Relaxed surfaces of NaLaTi2O6 (Pmc21)

Miller indices refer to the conventional cell with roughly a = 7.8 Å, b = 5.5 Å, c = 5.5 Å. A slab's termination, or an adsorbate's site, needn't be the most stable one. Unless it was free, the lattice is the bulk crystal's, which may come from another functional.

A (111) slab (12 La, 12 Na, 72 O and 24 Ti atoms), relaxed in r2SCAN with the first 46 atoms held:
120
Lattice="9.5025 0 0 3.22 14.12 0 0 0 26.0464" pbc="T T F"
O 0.998 1.229 11.159
O 7.359 8.289 11.159
Na 5.564 1.464 11.306
Na 4.017 4.973 11.28
Na 2.423 8.524 11.306
Na 10.379 12.033 11.28
O 8.584 5.07 11.54
O 5.442 12.13 11.54
O 1.425 3.782 11.96
O 7.786 10.842 11.96
O 6.327 3.686 12.139
O 3.186 10.746 12.139
Ti 2.507 2.204 12.192
Ti 10.428 5.743 12.204
Ti 8.868 9.264 12.192
Ti 7.287 12.803 12.204
O 8.156 0.562 12.339
O 5.015 7.622 12.339
O 3.254 0.367 12.397
O 9.616 7.427 12.397
O 2.627 6.203 12.829
O 8.989 13.263 12.829
La 8.756 2.907 12.994
La 7.187 6.435 12.992
La 5.614 9.967 12.994
La 4.046 13.495 12.992
O 3.813 3.02 13.254
O 10.174 10.08 13.254
Ti 7.075 0.022 13.839
O 1.33 1.753 13.795
Ti 5.514 3.542 13.828
Ti 3.933 7.081 13.839
O 7.691 8.813 13.795
Ti 11.876 10.602 13.828
O 6.206 1.68 14.002
O 9.737 5.204 13.994
O 5.11 5.422 13.964
O 3.065 8.74 14.002
O 6.595 12.264 13.994
O 11.471 12.482 13.964
O 7.359 4.059 14.619
O 4.218 11.119 14.619
Na 4.017 0.743 14.74
Na 10.379 7.803 14.74
Na 2.423 4.295 14.766
Na 8.784 11.355 14.766
O 5.502 0.228 7.542
O 2.36 7.288 7.542
Na 7.198 1.783 7.948
Na 4.057 8.843 7.948
O 3.005 1.666 8.062
O 9.366 8.726 8.062
O 2.973 4.441 8.594
O 9.335 11.501 8.594
O 9.468 1.184 8.787
Ti 3.957 2.905 8.844
O 6.327 8.244 8.787
Ti 10.318 9.965 8.844
O 8.267 4.642 8.906
Ti 2.612 6.28 8.865
O 5.126 11.702 8.906
Ti 8.973 13.34 8.865
O 5.791 3.195 9.205
O 2.65 10.255 9.205
La 8.503 6.984 9.411
La 5.361 14.044 9.411
La 10.171 3.427 9.583
La 7.029 10.487 9.583
O 6.978 0.089 9.882
O 3.837 7.149 9.882
O 10.691 6.051 10.081
O 7.55 13.111 10.081
Ti 7.062 4.158 10.29
Ti 3.921 11.218 10.29
Ti 8.689 0.663 10.378
O 6.274 5.909 10.413
Ti 5.548 7.723 10.378
O 3.133 12.969 10.413
O 3.442 2.487 10.534
O 9.803 9.547 10.534
O 8.172 2.57 10.576
O 5.031 9.63 10.576
O 8.515 0.844 15.021
O 5.374 7.904 15.021
O 7.809 6.635 15.341
O 4.668 13.695 15.341
O 3.084 6.345 15.491
O 9.446 13.405 15.491
Ti 0.865 1.549 15.755
O 9.548 3.23 15.836
Ti 8.852 5.091 15.817
Ti 7.226 8.609 15.755
O 6.407 10.29 15.836
Ti 5.711 12.151 15.817
O 5.14 3.395 15.911
O 11.501 10.455 15.911
O 2.623 2.095 16.17
O 8.984 9.155 16.17
La 5.696 5.922 16.526
La 12.057 12.982 16.526
La 7.319 2.347 16.592
La 4.178 9.407 16.592
O 10.186 6.011 16.816
O 7.045 13.071 16.816
Ti 3.872 2.926 17.158
O 7.642 4.674 17.2
Ti 2.55 6.244 17.217
Ti 10.233 9.986 17.158
O 4.501 11.734 17.2
Ti 8.911 13.304 17.217
O 0.324 0.887 17.343
O 6.685 7.947 17.343
O 3.328 4.651 17.721
O 9.689 11.711 17.721
O 6.991 0.281 17.759
O 3.85 7.341 17.759
Na 2.483 0.298 18.068
O 4.557 1.672 18.12
Na 8.844 7.358 18.068
O 10.919 8.732 18.12

A (210) slab (8 La, 8 Na, 48 O and 16 Ti atoms), relaxed in r2SCAN:
80
Lattice="5.4645 0 0 0 13.4107 0 0 0 28.4162" pbc="T T F"
O 2.922 5.168 7.493
O 2.806 12.26 7.463
Na 3.139 7.258 8.18
La 2.605 0.933 8.593
O 5.367 7.634 8.687
Ti 2.763 11.109 8.791
O 0.214 0.656 8.922
Ti 2.758 4.261 8.894
O 1.295 3.12 8.974
O 4.004 2.877 9.172
O 1.287 10.229 9.377
O 4.149 10.185 9.573
Ti 0.048 8.733 9.97
Ti 0.043 2.16 10.105
O 2.746 12.449 10.052
Na 0.066 5.709 10.248
O 2.818 5.427 10.342
La 0.018 12.248 10.435
O 1.514 7.878 10.929
O 1.667 1.3 11.028
O 4.22 7.846 11.147
O 4.365 0.996 11.209
O 0.046 3.59 11.548
Ti 2.771 6.72 11.725
Na 2.829 3.328 11.891
Ti 2.798 0.142 11.986
O 0.196 9.952 12.018
La 2.741 9.985 11.953
O 4.067 12.035 12.435
O 1.383 12.26 12.377
O 4.097 5.707 12.828
O 1.354 5.831 12.758
Ti 0.04 4.431 13.165
O 2.759 8.029 13.326
Na 0.095 1.194 13.383
La 0.004 7.841 13.423
Ti 0.06 11.195 13.506
O 2.775 0.916 13.612
O 4.304 3.238 14.105
O 1.55 3.461 14.052
O 1.572 10.284 14.311
O 4.283 10.061 14.365
O 0.042 12.606 14.804
Ti 2.792 2.327 14.911
La 2.736 5.681 14.993
Na 2.827 12.328 15.033
O 0.026 5.494 15.09
Ti 2.772 9.091 15.251
O 1.365 7.815 15.588
O 4.087 7.692 15.658
O 4.115 1.262 16.039
O 1.335 1.487 15.981
O 2.928 3.57 16.398
Ti 0.065 13.38 16.43
La 0.008 3.538 16.463
Na 0.097 10.194 16.525
Ti 0.039 6.802 16.692
O 2.778 9.932 16.868
O 1.632 12.526 17.207
O 1.487 5.677 17.269
O 4.399 12.222 17.388
O 4.246 5.644 17.487
La 2.75 1.275 17.981
O 0.086 8.095 18.075
Na 2.799 7.813 18.168
Ti 2.775 11.362 18.311
O 0.013 1.073 18.364
Ti 2.781 4.789 18.447
O 1.417 3.337 18.843
O 4.019 3.293 19.039
O 1.271 10.646 19.244
O 4.027 10.402 19.442
Ti 0.026 9.261 19.522
O 2.946 12.867 19.494
Ti 0.031 2.414 19.625
O 2.635 5.889 19.729
La 5.337 12.589 19.824
Na 0.407 6.264 20.237
O 0.189 8.354 20.923
O 0.074 1.262 20.953

A (111) slab (6 La, 6 Na, 36 O and 12 Ti atoms), relaxed in r2SCAN with the first 23 atoms held:
60
Lattice="7.7273 0 0 3.8629 8.6819 0 0 0 25.7862" pbc="T T F"
Na 4.817 5.692 11.02
Na 8.651 5.679 11.046
O 2.721 1.222 11.28
O 4.851 2.839 11.7
Ti 2.856 3.18 11.943
Ti 6.733 3.186 11.932
O 6.931 7.279 11.879
O 8.715 3.123 12.137
O 10.529 7.68 12.079
O 3.128 4.922 12.569
La 0.907 0.5 12.732
La 4.768 0.499 12.734
O 6.518 4.711 12.994
O 6.666 1.928 13.534
Ti 6.733 6.478 13.568
Ti 10.584 6.473 13.579
O 3.068 2.329 13.734
O 8.715 6.353 13.742
O 4.851 6.873 13.704
O 7.01 8.373 14.359
Na 4.788 3.959 14.506
Na 8.681 3.973 14.48
O 10.449 8.184 14.74
O 6.767 3.078 7.929
O 8.996 4.474 8.071
O 4.753 4.704 8.388
O 6.794 0.435 8.525
O 2.906 0.834 8.63
Ti 6.643 4.762 8.565
Ti 2.86 4.893 8.739
O 6.969 6.606 9.013
La 8.625 2.053 9.084
La 4.927 2.014 9.191
O 10.431 6.366 9.694
Ti 6.778 8.183 9.929
O 2.84 3.571 10.012
Ti 10.66 8.217 10.032
O 6.852 4.205 10.303
O 4.856 8.168 10.259
O 8.708 8.579 10.305
O 7.013 1.494 10.886
O 0.991 1.205 15.206
O 3.13 5.414 15.326
Ti 2.88 1.445 15.428
Ti 6.692 1.384 15.405
O 4.826 1.348 15.562
O 6.648 6.084 15.696
O 6.827 3.267 15.938
La 4.688 7.645 16.288
La 8.622 7.559 16.271
O 2.791 2.968 16.649
Ti 6.731 4.747 16.89
O 2.833 0.131 16.972
Ti 3.01 4.901 17.027
O 6.937 0.749 17.128
O 4.924 4.708 17.539
O 8.456 4.896 17.468
Na 8.602 2.287 17.553
O 10.568 6.593 17.608
Na 4.79 2.233 17.652
